Relaxed surfaces of RhCo2 (P63/mmc)

Miller indices refer to the conventional cell with roughly a = 4.7 Å, c = 7.7 Å. A slab's termination, or an adsorbate's site, needn't be the most stable one. Unless it was free, the lattice is the bulk crystal's, which may come from another functional.

A (10-10) slab (24 Co and 12 Rh atoms, net moment 59.1 μB), relaxed in r2SCAN:
36
Lattice="4.6682 0 0 0 7.6197 0 0 0 25.1743" pbc="T T F"
Co 2.334 5.715 7.128
Rh 0 4.303 7.45
Rh 0 7.126 7.45
Co 1.116 1.905 7.827
Co 3.552 1.905 7.827
Co 2.334 0.009 8.523
Co 2.334 3.801 8.523
Co 1.162 5.715 9.214
Co 3.507 5.715 9.214
Rh 0 0.502 9.931
Co 2.334 1.905 9.889
Rh 0 3.308 9.931
Co 0 5.715 11.199
Rh 2.334 4.295 11.262
Rh 2.334 7.135 11.262
Co 1.2 1.905 11.898
Co 3.468 1.905 11.898
Co 0 0 12.587
Co 0 3.81 12.587
Co 1.2 5.715 13.276
Co 3.468 5.715 13.276
Rh 2.334 0.485 13.912
Rh 2.334 3.325 13.912
Co 0 1.905 13.975
Rh 0 4.311 15.243
Rh 0 7.118 15.243
Co 2.334 5.715 15.286
Co 1.162 1.905 15.961
Co 3.507 1.905 15.961
Co 2.334 3.818 16.651
Co 2.334 7.611 16.651
Co 1.116 5.715 17.347
Co 3.552 5.715 17.347
Rh 0 0.493 17.724
Rh 0 3.316 17.724
Co 2.334 1.905 18.046

A (11-20) slab (40 Co and 20 Rh atoms, net moment 98.9 μB), relaxed in r2SCAN:
60
Lattice="7.6197 0 0 0 8.0855 0 0 0 26.0568" pbc="T T F"
Co 1.905 3.704 7.31
Co 1.905 6.995 7.294
Co 1.905 1.417 8.186
Co 0.03 0.008 8.413
Co 3.78 0.008 8.413
Co 5.715 6.689 8.437
Rh 0.449 5.393 8.545
Rh 3.361 5.393 8.545
Rh 4.224 2.68 8.558
Rh 7.206 2.68 8.558
Co 5.715 4.625 9.291
Co 5.715 0.7 9.431
Co 1.905 3.307 9.527
Co 1.905 7.449 9.563
Rh 0.487 1.334 10.722
Rh 3.323 1.334 10.722
Co 5.715 2.648 10.705
Co 3.819 4.035 10.721
Co 7.61 4.035 10.721
Co 1.905 5.433 10.703
Rh 4.307 6.738 10.738
Rh 7.122 6.738 10.738
Co 5.715 0.662 11.774
Co 5.715 4.741 11.827
Co 1.905 3.382 11.916
Co 1.905 7.394 11.853
Co 0 0 13.028
Co 3.81 0 13.028
Co 1.905 1.391 13.027
Rh 4.299 2.688 13.031
Rh 7.13 2.688 13.031
Rh 0.489 5.398 13.026
Rh 3.321 5.398 13.026
Co 5.715 6.694 13.03
Co 5.715 4.704 14.141
Co 5.715 0.692 14.204
Co 1.905 3.344 14.23
Co 1.905 7.423 14.283
Rh 0.497 1.347 15.318
Rh 3.313 1.347 15.318
Co 0.009 4.051 15.336
Co 3.8 4.051 15.336
Rh 4.296 6.751 15.335
Rh 7.133 6.751 15.335
Co 5.715 2.652 15.354
Co 1.905 5.437 15.352
Co 5.715 0.637 16.494
Co 5.715 4.779 16.53
Co 1.905 7.385 16.626
Co 1.905 3.46 16.766
Rh 4.259 2.693 17.512
Rh 7.171 2.693 17.512
Rh 0.414 5.405 17.499
Rh 3.396 5.405 17.499
Co 1.905 1.397 17.62
Co 3.839 8.077 17.644
Co 7.59 8.077 17.644
Co 5.715 6.669 17.871
Co 5.715 4.382 18.747
Co 5.715 1.091 18.763

A (0001) slab (16 Co and 8 Rh atoms, net moment 38.9 μB), relaxed in r2SCAN with the first 8 atoms held:
24
Lattice="4.6682 0 0 -2.3341 4.0428 0 0 0 28.1601" pbc="T T F"
Co 0 0 11.466
Rh 2.334 1.348 11.951
Co 0 1.374 13.37
Co -1.144 3.356 13.37
Co 1.144 3.356 13.37
Rh 2.334 1.348 14.79
Co 0 0 15.275
Rh 0 2.695 15.761
Rh 2.334 1.348 7.455
Co 0 0 7.595
Rh 0 2.695 8.234
Co 1.183 0.683 9.529
Co 3.486 0.683 9.529
Co 2.334 2.677 9.529
Rh 0 2.695 10.991
Co 1.192 0.688 17.179
Co 3.476 0.688 17.179
Co 2.334 2.667 17.179
Rh 0 2.695 18.597
Co 0 0 19.064
Rh 2.334 1.348 19.646
Co 0 1.374 20.939
Co -1.144 3.356 20.939
Co 1.144 3.356 20.939

A (11-22) slab (48 Co and 24 Rh atoms, net moment 118.8 μB), relaxed in r2SCAN with the first 24 atoms held:
72
Lattice="8.0855 0 0 0 8.9359 0 0 0 25.5402" pbc="T T F"
Rh 2.695 0.396 11.151
Rh 1.348 4.864 11.151
Co 0 0.81 11.404
Co 3.356 3.032 11.424
Co 7.398 3.056 11.384
Co 4.043 5.278 11.404
Co 0.687 7.5 11.424
Co 4.73 7.524 11.384
Rh 5.39 1.224 11.658
Rh 6.738 5.692 11.658
Co 1.374 2.434 12.399
Co 2.668 6.902 12.399
Rh 5.39 3.644 13.141
Rh 6.738 8.112 13.141
Co 3.356 1.837 13.375
Co 7.398 1.812 13.414
Co 0 4.059 13.395
Co 0.687 6.305 13.375
Co 4.73 6.28 13.414
Co 4.043 8.527 13.395
Rh 1.348 0.005 13.648
Rh 2.695 4.473 13.648
Co 5.417 1.215 14.39
Co 6.711 5.683 14.39
Co 0.542 0.976 7.393
Co 4.999 1.14 7.419
Rh 2.7 2.788 7.411
Co 3.501 5.444 7.393
Co 7.13 5.608 7.419
Rh 1.343 7.256 7.411
Co 7.96 3.187 7.471
Co 4.168 7.655 7.471
Rh 5.359 3.657 7.855
Rh 6.769 8.125 7.855
Co 2.678 0.373 8.208
Co 1.365 4.841 8.208
Rh 6.767 1.624 9.214
Rh 5.362 6.092 9.214
Co 4.017 2.006 9.411
Co 3.3 4.309 9.369
Co 7.412 4.272 9.409
Co 0.025 6.473 9.411
Co 4.716 8.74 9.409
Co 0.743 8.777 9.369
Rh 1.323 2.43 9.688
Rh 2.72 6.898 9.688
Co 5.417 3.652 10.404
Co 6.711 8.12 10.404
Rh 1.339 2.455 15.076
Rh 2.703 6.923 15.076
Co 7.395 0.636 15.419
Co 4.055 2.864 15.377
Co 4.733 5.104 15.419
Co 8.074 7.332 15.377
Co 3.384 0.582 15.45
Co 0.658 5.05 15.45
Rh 6.72 3.277 15.608
Rh 5.408 7.745 15.608
Co 1.398 0.032 16.378
Co 2.645 4.5 16.378
Rh 5.434 1.221 17.084
Rh 6.694 5.689 17.084
Co 0.077 1.72 17.306
Co 3.966 6.188 17.306
Rh 2.671 2.13 17.378
Rh 1.372 6.598 17.378
Co 4.628 3.82 17.466
Co 0.666 4.023 17.517
Co 7.5 8.288 17.466
Co 3.377 8.491 17.517
Co 6.673 3.235 18.178
Co 5.455 7.703 18.178

A (10-11) slab (48 Co and 24 Rh atoms, net moment 118.9 μB), relaxed in r2SCAN:
72
Lattice="8.9359 0 0 -2.4387 9.0122 0 0 0 25.0537" pbc="T T F"
Co 6.211 8.936 7.386
Co 1.493 1.651 7.514
Co 1.019 3.838 7.535
Co 0.381 6.214 7.534
Co -0.316 8.34 7.512
Rh 3.545 3.375 8.211
Rh 2.327 7.888 8.202
Co 5.606 1.52 8.542
Co 4.385 6.017 8.551
Rh 8.112 2.177 8.733
Rh 6.884 6.719 8.739
Co 3.253 0.88 8.873
Co 2.035 5.386 8.923
Co -0.366 4.739 9.119
Co 0.967 0.26 9.283
Rh 6.065 4.059 9.419
Rh 4.83 8.561 9.429
Rh 1.577 2.847 9.958
Rh 0.368 7.352 9.956
Co 4.858 0.093 10.409
Co 4.245 2.368 10.405
Co 3.652 4.6 10.413
Co 3.029 6.885 10.414
Co 6.462 1.75 10.744
Co 5.242 6.255 10.751
Co -0.824 3.445 11.027
Co -1.41 5.625 11.03
Co -0.209 1.126 11.057
Co -2.048 7.936 11.061
Rh 2.437 0.66 11.553
Rh 1.201 5.161 11.56
Rh 5.69 3.959 12.148
Co 3.063 3.252 12.182
Co 1.849 7.749 12.187
Rh 4.464 8.462 12.18
Co 0.806 2.642 12.525
Co -0.406 7.139 12.529
Rh 4.873 1.318 12.874
Co 7.487 2.032 12.867
Rh 3.646 5.822 12.906
Co 6.273 6.528 12.872
Rh 0.403 0.108 13.501
Rh -0.801 4.619 13.493
Co 2.448 1.845 13.993
Co 1.811 4.156 14.024
Co 1.225 6.335 14.027
Co 0.61 8.655 13.997
Co 4.094 3.525 14.303
Co 2.874 8.03 14.31
Co 6.917 0.676 14.645
Co 6.307 2.896 14.64
Co 5.685 5.181 14.641
Co 5.092 7.413 14.649
Rh 0.032 2.429 15.097
Rh -1.176 6.933 15.096
Rh 4.506 1.219 15.624
Rh 3.272 5.721 15.635
Co 1.872 0.508 15.771
Co 0.767 5.041 15.934
Co 7.302 4.394 16.131
Co 6.083 8.901 16.181
Rh 2.452 3.062 16.315
Rh 1.224 7.604 16.321
Co 4.952 3.764 16.503
Co 3.73 8.26 16.511
Rh 5.791 6.406 16.843
Rh 7.01 1.892 16.851
Co 0.716 1.441 17.542
Co 0.02 3.566 17.519
Co -0.618 5.942 17.519
Co -1.092 8.13 17.54
Co 3.125 0.845 17.668

A (20-21) slab (48 Co and 24 Rh atoms, net moment 118.6 μB), relaxed in r2SCAN with the first 26 atoms held:
72
Lattice="4.6682 0 0 2.3341 15.7664 0 0 0 25.6126" pbc="T T F"
Rh 4.668 6.204 10.627
Co 2.334 2.646 11.078
Rh 2.334 14.854 11.528
Co 2.334 0.452 11.918
Co 3.524 8.346 11.879
Co 5.812 8.346 11.879
Rh 4.668 10.826 11.853
Co 2.334 6.328 12.054
Co 1.144 4.311 12.23
Co 3.524 4.311 12.23
Co 2.334 12.204 12.191
Rh 4.668 1.831 12.256
Rh 4.668 13.569 12.581
Co 2.334 10.011 13.031
Rh 4.668 6.452 13.482
Rh 2.334 2.424 13.807
Co 3.524 15.711 13.833
Co 5.812 15.711 13.833
Co 2.334 7.817 13.871
Co 2.334 13.693 14.008
Co 4.668 3.803 14.145
Rh 4.668 9.196 14.209
Co 3.524 11.676 14.184
Co 5.812 11.676 14.184
Rh 2.334 5.168 14.535
Co 4.668 1.609 14.985
Co 4.669 3.465 7.392
Rh 2.334 0.089 7.913
Co 4.668 1.24 7.853
Co 3.455 9.398 7.993
Co 5.882 9.398 7.993
Co 4.669 7.309 8.226
Rh 2.335 11.814 8.196
Co 4.669 13.313 8.207
Co 1.162 5.271 8.32
Co 3.506 5.271 8.32
Rh 2.334 2.869 8.416
Rh 2.335 14.56 8.792
Co 4.669 11.065 9.069
Rh 2.334 7.455 9.487
Co 1.12 1.006 9.881
Co 3.548 1.006 9.881
Rh 4.668 3.439 9.95
Co 4.668 8.862 9.934
Co 4.668 14.704 10.123
Co 2.334 4.863 10.216
Rh 2.334 10.184 10.348
Co 3.486 12.699 10.265
Co 5.851 12.699 10.264
Rh 4.665 13.822 15.422
Rh 2.334 9.846 15.722
Co 1.184 7.313 15.812
Co 3.482 7.312 15.812
Co 4.667 5.311 15.947
Co 2.329 15.149 15.851
Rh 2.338 0.815 16.135
Co 4.668 11.178 16.134
Co 1.22 3.257 16.159
Co 3.448 3.252 16.161
Rh 2.332 12.596 16.578
Co 4.666 8.962 17.002
Rh 2.334 5.397 17.299
Rh 4.67 1.409 17.544
Co 4.675 12.773 17.828
Co 3.529 14.87 17.769
Co 5.805 14.884 17.773
Co 4.668 6.686 17.863
Rh 2.332 8.201 17.869
Co 2.333 2.658 18.12
Rh 4.667 4.096 18.133
Co 3.456 10.653 18.061
Co 5.88 10.65 18.059

A (10-13) slab (40 Co and 20 Rh atoms, net moment 98.7 μB), relaxed in r2SCAN with the first 24 atoms held:
60
Lattice="4.6682 0 0 2.3341 14.3232 0 0 0 24.5171" pbc="T T F"
Rh 2.334 7.48 10.284
Co 3.524 9.935 10.417
Co 5.812 9.935 10.417
Rh 4.668 12.413 10.537
Co 4.668 6.08 10.589
Rh 2.334 14.071 10.642
Co 1.144 2.226 10.762
Co 3.524 2.226 10.762
Rh 2.334 4.681 10.895
Co 4.668 8.257 11.471
Co 2.334 11.53 11.665
Co 2.334 0.48 11.858
Rh 4.668 4.057 12.435
Co 1.19 6.512 12.568
Co 3.478 6.512 12.568
Co 2.334 2.657 12.74
Rh 2.334 8.99 12.687
Rh 4.668 10.648 12.793
Co 3.524 13.126 12.912
Co 5.812 13.126 12.912
Rh 4.668 1.258 13.046
Co 2.334 4.834 13.622
Co 4.668 8.107 13.815
Co 2.334 11.38 14.009
Co 2.357 1.098 7.273
Co 4.655 3.749 7.434
Co 2.34 7.439 7.736
Co 5.77 13.368 8.207
Co 3.446 13.471 8.211
Co 2.329 9.599 8.402
Rh 4.663 10.891 8.365
Rh 4.67 1.479 8.471
Co 1.176 5.606 8.535
Co 3.49 5.598 8.536
Rh 2.327 3.19 8.588
Rh 4.667 8.052 8.798
Co 2.345 11.764 9.293
Co 2.348 0.611 9.539
Co 4.669 3.912 9.719
Rh 2.335 0.611 14.579
Co 1.133 3.022 14.731
Co 3.535 3.022 14.73
Rh 4.669 5.588 14.79
Rh 2.335 7.242 14.897
Co 2.335 13.598 14.866
Co 3.498 9.725 15.076
Co 5.84 9.725 15.078
Rh 4.669 12.198 15.147
Co 4.668 1.369 16.045
Co 2.336 4.655 16.001
Co 4.668 8.026 16.271
Rh 2.334 11.549 16.551
Rh 2.334 2.12 16.783
Rh 4.668 3.887 16.836
Co 3.547 13.852 16.857
Co 5.789 13.851 16.857
Co 4.668 10.359 17.03
Co 1.176 6.28 17.125
Co 3.493 6.281 17.129
Rh 2.335 8.771 17.1

A (10-12) slab (64 Co and 32 Rh atoms, net moment 159.3 μB), relaxed in r2SCAN:
96
Lattice="9.3363 0 0 0 11.1101 0 0 0 25.4306" pbc="T T F"
Co 2.331 5.088 7.283
Co 9.333 10.823 7.297
Co 2.306 8.058 7.653
Co 7.064 8.159 7.677
Co 1.201 1.786 8.04
Rh 0.054 4.131 8.008
Rh 4.6 4.147 8.017
Co 8.134 1.799 8.061
Co 3.428 1.86 8.088
Co 5.9 1.886 8.101
Rh 2.314 10.439 8.563
Rh 7.024 10.475 8.576
Rh 4.673 8.748 8.79
Rh 0.014 8.754 8.753
Co 1.157 6.347 8.884
Co 5.835 6.343 8.861
Co 8.154 6.318 8.865
Co 3.507 6.37 8.886
Co 4.67 0.257 9.244
Rh 7 3.914 9.41
Co 0.007 0.324 9.466
Rh 2.33 3.863 9.456
Co 4.667 2.547 9.981
Co 9.334 2.584 9.961
Co 2.333 8.126 9.965
Co 7.003 8.111 9.974
Co 4.681 4.957 10.366
Co 9.324 4.979 10.379
Rh 2.331 1.29 10.547
Rh 7.005 1.314 10.542
Co 3.537 9.997 10.825
Co 5.803 9.995 10.827
Co 8.194 9.972 10.847
Co 1.141 9.974 10.855
Rh 4.671 7.487 11.204
Rh 9.334 7.486 11.237
Rh 2.335 5.882 11.44
Rh 6.999 5.875 11.43
Co 1.184 3.424 11.808
Co 3.477 3.417 11.805
Co 5.862 3.415 11.795
Co 8.144 3.426 11.797
Rh 4.67 0.968 12.141
Rh 0 0.975 12.166
Co 2.345 8.471 12.263
Co 6.995 8.471 12.262
Co -0.001 5.227 12.725
Co 4.667 5.224 12.706
Co 2.337 10.781 12.719
Co 7.005 10.78 12.712
Co 2.327 1.981 13.169
Co 7.013 1.981 13.168
Rh 0.002 9.483 13.29
Rh 4.668 9.477 13.265
Co 1.194 7.037 13.636
Co 3.475 7.026 13.634
Co 5.852 7.027 13.623
Co 8.145 7.035 13.626
Rh 2.331 4.577 14.001
Rh 7.003 4.569 13.99
Rh 0.003 2.965 14.226
Rh 4.665 2.966 14.194
Co 1.135 0.456 14.604
Co 3.526 0.48 14.583
Co 5.809 0.477 14.575
Co 8.205 0.455 14.605
Rh 2.337 9.138 14.889
Rh 6.999 9.161 14.883
Co 0.013 5.494 15.065
Co 4.656 5.472 15.051
Co -0.001 7.905 15.45
Co 2.334 2.341 15.456
Co 7.001 2.326 15.466
Co 4.665 7.868 15.47
Rh 2.331 6.537 16.02
Rh 6.998 6.588 15.975
Co 4.675 10.128 15.964
Co 0.002 10.195 16.186
Co 5.825 4.104 16.547
Co 8.175 4.082 16.545
Rh 0.005 1.704 16.64
Co 1.167 4.109 16.57
Co 3.486 4.134 16.565
Rh 4.682 1.697 16.677
Rh 6.982 0.012 16.867
Rh 2.356 11.087 16.854
Co 1.231 8.565 17.329
Co 8.096 8.591 17.343
Rh 4.722 6.321 17.423
Rh 9.268 6.305 17.414
Co 3.466 8.653 17.37
Co 5.869 8.666 17.39
Co 2.396 2.293 17.754
Co 6.975 2.393 17.777
Co 6.999 5.364 18.148
Co 4.665 10.738 18.134

A (21-30) slab (56 Co and 28 Rh atoms, net moment 138.6 μB), relaxed in r2SCAN:
84
Lattice="7.6197 0 0 0 12.3508 0 0 0 24.5268" pbc="T T F"
Co 5.715 4.976 7.322
Co 1.905 4.321 7.454
Co 1.905 10.145 7.458
Rh 4.284 11.436 7.465
Rh 7.146 11.436 7.465
Co 5.715 1.393 7.819
Co 3.829 8.781 7.773
Co 7.6 8.781 7.773
Co 5.715 7.363 7.896
Co 1.905 12.238 8.171
Rh 0.436 6.174 8.356
Rh 3.374 6.174 8.356
Co 5.715 9.701 8.628
Co 1.905 2.284 8.736
Rh 4.259 3.535 8.783
Rh 7.171 3.535 8.783
Co 1.905 8.304 8.887
Co 0.022 0.929 9.176
Co 3.788 0.929 9.176
Co 5.715 5.749 9.449
Co 5.715 11.926 9.457
Co 1.905 4.359 9.711
Rh 0.504 10.573 9.771
Rh 3.306 10.573 9.771
Co 5.715 1.805 10.162
Rh 4.302 7.933 10.28
Rh 7.127 7.933 10.28
Co 1.905 0.478 10.471
Co 1.905 6.646 10.5
Co 0.003 5.29 10.774
Co 3.807 5.29 10.774
Co 5.715 10.155 10.921
Co 5.715 3.928 11.008
Rh 0.498 2.647 11.244
Rh 3.312 2.647 11.244
Co 1.905 8.789 11.198
Rh 4.297 0.008 11.74
Rh 7.132 0.008 11.74
Co 5.715 6.182 11.8
Co 1.905 11.075 11.987
Co 1.905 4.862 12.067
Co 0 9.704 12.263
Co 3.81 9.704 12.263
Co 5.715 2.196 12.459
Co 5.715 8.334 12.54
Co 1.905 0.875 12.727
Rh 0.487 7.049 12.787
Rh 3.323 7.049 12.787
Rh 4.308 4.41 13.283
Rh 7.122 4.41 13.283
Co 5.715 10.62 13.329
Co 1.905 3.129 13.519
Co 1.905 9.253 13.606
Co 3.812 1.768 13.753
Co 7.617 1.768 13.753
Co 5.715 0.411 14.027
Co 5.715 6.579 14.055
Rh 0.493 11.476 14.247
Rh 3.317 11.476 14.247
Co 1.905 5.252 14.364
Co 5.715 2.699 14.815
Rh 4.314 8.836 14.756
Rh 7.116 8.836 14.756
Co 1.905 1.308 15.078
Co 1.905 7.482 15.07
Co 3.832 6.129 15.351
Co 7.597 6.129 15.351
Co 5.715 11.105 15.64
Rh 0.449 3.522 15.744
Rh 3.361 3.522 15.744
Co 5.715 4.774 15.791
Co 1.905 9.707 15.899
Rh 4.246 0.884 16.17
Rh 7.183 0.884 16.17
Co 5.715 7.17 16.356
Co 1.905 12.045 16.631
Co 1.905 5.664 16.708
Co 0.02 10.627 16.754
Co 3.79 10.627 16.754
Co 5.715 2.736 17.073
Rh 0.474 7.972 17.062
Rh 3.336 7.972 17.062
Co 5.715 9.264 17.068
Co 1.905 2.082 17.205

A (11-21) slab (40 Co and 20 Rh atoms, net moment 99.1 μB), relaxed in r2SCAN with the first 21 atoms held:
60
Lattice="8.0855 0 0 4.0428 7.9691 0 0 0 25.4764" pbc="T T F"
Rh 2.695 1.811 10.911
Co 8.086 2.275 11.053
Rh 5.39 2.74 11.196
Co 0.687 0.106 11.633
Co 4.73 0.119 11.589
Co 9.46 4.097 11.611
Rh 5.39 5.454 12.027
Co 8.086 5.918 12.169
Rh 10.781 6.383 12.311
Co 7.398 3.748 12.749
Co 3.356 3.762 12.705
Co 6.711 7.74 12.727
Rh 6.738 1.127 13.143
Co 4.043 1.592 13.285
Rh 1.348 2.056 13.427
Co 5.417 3.413 13.843
Co 4.73 7.405 13.821
Co 8.773 7.391 13.865
Rh 9.433 4.77 14.259
Co 4.043 5.235 14.401
Rh 6.738 5.699 14.543
Co 8.494 1.561 7.3
Rh 5.41 6.879 7.794
Co 8.233 7.23 7.806
Rh 10.837 7.763 8.105
Co 2.655 1.128 8.193
Co 7.584 5.06 8.248
Co 3.093 5.219 8.217
Rh 6.75 2.509 8.844
Co 4.06 2.936 8.807
Rh 9.434 3.374 9
Co 5.461 4.775 9.189
Co 4.726 0.815 9.35
Co 0.756 0.793 9.379
Rh 9.422 6.102 9.855
Co 4.054 6.547 9.939
Rh 6.776 7.044 10.11
Co 7.37 4.464 10.445
Co 6.702 0.436 10.524
Co 3.369 4.385 10.451
Co 10.732 7.069 14.939
Co 3.368 3.053 15.025
Co 7.398 3.141 15
Rh 2.716 0.459 15.308
Co 8.08 0.945 15.468
Rh 5.394 1.419 15.603
Co 9.475 2.759 16.107
Co 4.775 6.713 16.088
Co 8.769 6.731 16.122
Rh 5.434 4.118 16.544
Co 8.127 4.603 16.639
Rh 2.698 5.034 16.607
Co 7.411 2.315 17.27
Co 3.388 2.551 17.28
Co 6.678 6.361 17.264
Rh 10.815 7.773 17.383
Co 4.039 0.323 17.608
Rh 1.372 0.67 17.617
Co 5.417 2.107 18.233
Co 4.426 5.94 18.17

A (11-23) slab (48 Co and 24 Rh atoms, net moment 118.8 μB), relaxed in r2SCAN with the first 29 atoms held:
72
Lattice="8.0855 0 0 4.0428 10.3485 0 0 0 24.323" pbc="T T F"
Co 5.417 2.628 10.178
Co 4.73 7.787 10.195
Co 8.773 7.818 10.16
Rh 6.738 9.637 10.279
Co 4.043 9.995 10.607
Rh 5.39 0.004 10.936
Co 7.398 1.854 11.02
Co 6.711 7.013 11.037
Co 3.356 1.823 11.054
Rh 9.433 3.673 11.138
Co 4.043 4.031 11.467
Rh 6.738 4.389 11.795
Co 1.374 1.049 11.896
Co 4.73 6.239 11.879
Co 8.773 6.208 11.913
Rh 10.781 8.058 11.997
Co 8.086 8.416 12.326
Co 3.356 0.275 12.738
Rh 5.39 8.773 12.654
Co 7.398 0.244 12.773
Co 2.668 5.434 12.755
Rh 5.39 2.094 12.856
Co 8.086 2.452 13.185
Rh 2.695 2.809 13.514
Co 4.73 4.628 13.632
Co 8.773 4.66 13.598
Co 9.46 9.818 13.615
Rh 6.738 6.479 13.716
Co 4.043 6.836 14.044
Co 8 2.535 7.313
Co 3.536 4.975 7.634
Co 7.212 5.14 7.619
Co 6.741 10 7.69
Rh 5.444 3.146 7.763
Rh 9.418 6.732 7.943
Co 4.119 7.135 8.081
Co 9.444 4.187 8.316
Co 8.789 9.371 8.418
Co 4.646 9.545 8.388
Rh 6.689 7.555 8.478
Rh 6.715 0.834 8.71
Co 4.038 1.227 8.844
Rh 1.397 1.57 9.214
Co 3.32 3.429 9.267
Co 7.416 3.43 9.312
Co 10.766 8.548 9.254
Rh 5.391 5.251 9.459
Co 8.111 5.593 9.752
Rh 2.722 5.944 10.098
Rh 9.428 7.188 14.343
Co 6.7 3.852 14.446
Co 7.397 8.991 14.518
Co 11.432 9.025 14.466
Rh 1.329 0.53 14.553
Co 4.035 0.903 14.876
Rh 6.743 1.224 15.181
Co 8.813 3.072 15.387
Rh 2.666 4.904 15.374
Co 5.398 8.279 15.403
Co 4.686 3.142 15.502
Co 8.087 5.275 15.794
Rh 5.423 5.656 15.898
Co 3.418 7.284 16.239
Rh 9.477 9.262 16.171
Co 2.67 2.242 16.273
Co 7.366 7.458 16.262
Co 3.956 9.687 16.574
Rh 6.76 10.097 16.712
Rh 6.778 3.325 16.862
Co 9.422 6.822 16.949
Co 4.949 1.308 16.986
Co 8.602 1.487 17

A (20-23) slab (56 Co and 28 Rh atoms, net moment 138.1 μB), relaxed in r2SCAN with the first 29 atoms held:
84
Lattice="4.6682 0 0 2.3341 19.4764 0 0 0 25.3005" pbc="T T F"
Rh 2.334 5.503 10.899
Co 2.334 14.441 11.124
Rh 2.334 18.721 11.085
Rh 2.334 10.162 11.163
Rh 4.668 3.904 11.349
Co 4.668 6.597 11.804
Co 3.524 16.36 11.773
Co 5.812 16.36 11.773
Co 4.668 8.943 11.915
Co 4.668 11.289 12.026
Co 1.144 1.526 12.057
Co 3.524 1.526 12.057
Rh 4.668 13.982 12.481
Co 2.334 3.445 12.706
Rh 2.334 7.724 12.667
Rh 4.668 18.642 12.745
Rh 2.334 12.383 12.93
Co 1.144 5.363 13.354
Co 3.524 5.363 13.354
Co 2.334 15.076 13.386
Co 2.334 17.422 13.496
Co 4.668 0.292 13.607
Co 3.478 10.006 13.639
Co 5.858 10.006 13.639
Rh 4.668 2.985 14.063
Rh 4.668 16.203 14.248
Rh 4.668 7.645 14.326
Co 4.668 11.924 14.287
Rh 2.334 1.386 14.512
Co 4.668 5.459 7.298
Co 4.668 2.495 7.356
Co 3.52 15.059 7.411
Co 5.817 15.059 7.411
Rh 4.668 7.889 8.001
Co 4.668 16.968 8.049
Rh 2.334 1.759 8.153
Rh 4.668 12.748 8.25
Rh 2.334 6.345 8.319
Co 2.334 9.06 8.455
Co 3.453 18.992 8.56
Co 5.883 18.993 8.56
Co 2.334 11.377 8.728
Co 1.172 4.008 8.753
Co 3.496 4.009 8.753
Co 2.334 13.761 8.815
Rh 2.334 16.55 9.229
Rh 4.668 10.243 9.53
Co 4.668 5.926 9.579
Rh 4.668 1.648 9.691
Rh 4.668 14.913 9.828
Co 1.213 7.932 10.154
Co 3.455 7.932 10.154
Co 4.668 17.639 10.19
Co 2.334 0.465 10.347
Co 2.334 2.881 10.437
Co 3.508 12.483 10.465
Co 5.829 12.483 10.465
Co 3.495 13.881 14.944
Co 5.842 13.881 14.945
Co 2.334 4.007 14.978
Co 2.334 6.42 15.057
Co 2.334 8.729 15.212
Co 3.548 18.43 15.256
Co 5.788 18.43 15.256
Rh 2.334 11.455 15.585
Co 4.668 0.951 15.821
Rh 4.668 5.176 15.791
Rh 2.334 16.121 15.877
Rh 4.668 9.827 16.175
Co 1.161 2.881 16.639
Co 3.508 2.882 16.638
Co 4.668 12.609 16.595
Co 4.668 14.99 16.678
Co 1.112 7.394 16.816
Co 3.556 7.394 16.816
Co 4.668 17.303 16.958
Rh 2.334 0.548 17.092
Rh 2.334 5.142 17.198
Rh 2.334 13.622 17.161
Co 2.334 9.416 17.355
Rh 2.334 18.452 17.407
Co 3.483 11.316 18.003
Co 5.853 11.316 18.003
Co 4.668 1.363 18.102
